Relaxed structures: SrSn0.25Ti0.75O3/LaGaO3 on SrTiO3(001)

Each layer is strained to the substrate's lattice, and an alloy is one ordered cell. In a superlattice, the layers' middles were held while the interfaces relaxed.

A superlattice of the two layers (Ga11La11O72Sn3Sr13Ti10), relaxed in r2SCAN:
120
Lattice="5.524 0 0 0 5.524 0 0.0003 -0.0018 47.2517" pbc="T T T"
O 4.212 1.432 0.206
O 4.071 4.173 0.21
O 0.333 0.014 1.926
La 5.518 2.707 1.903
O 2.447 2.768 1.922
La 2.765 5.467 1.901
O 3.97 1.21 3.595
O 4.313 3.97 3.594
Ga 5.513 0.011 3.864
Ga 2.774 2.772 3.872
O 1.21 1.561 4.126
O 1.553 4.32 4.124
La 2.731 0.13 5.815
O 3.138 2.71 5.818
La 0.032 2.893 5.815
O 5.15 5.471 5.815
O 1.249 1.516 7.479
O 1.513 4.278 7.479
Ga 0 0 7.768
Ga 2.762 2.762 7.768
O 4.011 1.246 8.057
O 4.275 4.008 8.057
O 0.384 0.052 9.71
La 5.494 2.642 9.71
O 2.378 2.814 9.71
La 2.792 5.404 9.71
O 4.011 1.246 11.363
O 4.275 4.008 11.363
Ga 0 0 11.652
Ga 2.762 2.762 11.652
O 1.249 1.516 11.941
O 1.513 4.278 11.941
La 2.732 0.12 13.594
O 3.146 2.71 13.594
La 0.03 2.882 13.594
O 5.14 5.472 13.594
O 1.238 1.53 15.245
O 1.521 4.291 15.256
Ga 5.52 0.008 15.531
Ga 2.766 2.767 15.533
O 4 1.238 15.819
O 4.28 4.008 15.822
O 0.369 0.055 17.464
La 5.507 2.674 17.477
O 2.398 2.793 17.459
La 2.789 5.431 17.488
O 4.076 1.324 19.175
O 4.207 4.061 19.154
Ga 0.011 0 19.396
Ga 2.739 2.755 19.405
O 1.409 4.174 19.628
O 1.274 1.48 19.656
La 5.519 2.847 21.244
Sr 2.731 0.07 21.283
O 3.051 2.758 21.419
O 5.247 5.446 21.355
O 1.142 1.674 23.157
O 1.626 4.327 23.231
Ti 2.792 2.767 23.35
Sn 5.508 0.009 23.363
O 3.845 1.168 23.521
O 4.358 3.854 23.524
O 0.147 0.038 25.4
Sr 0.013 2.715 25.425
O 2.618 2.765 25.375
Sr 2.757 5.466 25.428
O 4.208 1.457 27.29
Ti 2.751 2.702 27.336
O 4.08 4.218 27.274
Ti 0.006 5.468 27.343
O 1.455 1.315 27.411
O 1.306 4.079 27.398
O 5.472 0.004 29.276
Sr 5.513 2.738 29.276
O 2.802 2.774 29.317
Sr 2.769 5.496 29.277
Sn 0 -0.001 31.32
O 3.862 1.168 31.321
O 1.169 1.661 31.318
Ti 2.762 2.761 31.32
O 4.355 3.861 31.322
O 1.662 4.355 31.318
O 2.76 2.761 33.327
O 0.003 -0.001 33.365
Sr 2.762 -0.001 33.369
Sr 0 2.761 33.369
Ti 0 -0.001 35.303
O 1.472 1.291 35.304
O 4.232 1.47 35.301
Ti 2.762 2.761 35.303
O 1.292 4.052 35.304
O 4.053 4.231 35.301
Sr 2.762 -0.001 37.236
O 5.522 -0.001 37.241
Sr 0 2.761 37.236
O 2.764 2.761 37.279
O 3.864 1.166 39.322
O 1.167 1.657 39.252
Ti 2.747 2.752 39.272
O 4.35 3.854 39.325
O 1.668 4.348 39.256
Sn 0.003 5.513 39.308
O 2.672 2.75 41.31
Sr 0.001 2.727 41.356
O 0.098 5.517 41.352
Sr 2.756 5.485 41.355
O 4.193 1.431 43.202
Ti 2.769 2.69 43.243
O 4.085 4.186 43.201
Ti 5.504 5.451 43.344
O 1.44 1.328 43.391
O 1.331 4.08 43.391
Sr 0.005 2.688 45.247
Sr 2.745 5.45 45.242
O 5.346 5.514 45.243
O 2.948 2.753 45.267
O 1.491 1.268 47.091
O 1.308 4.013 47.091
Ti 2.725 2.719 47.162
Ga 0.006 5.483 47.208
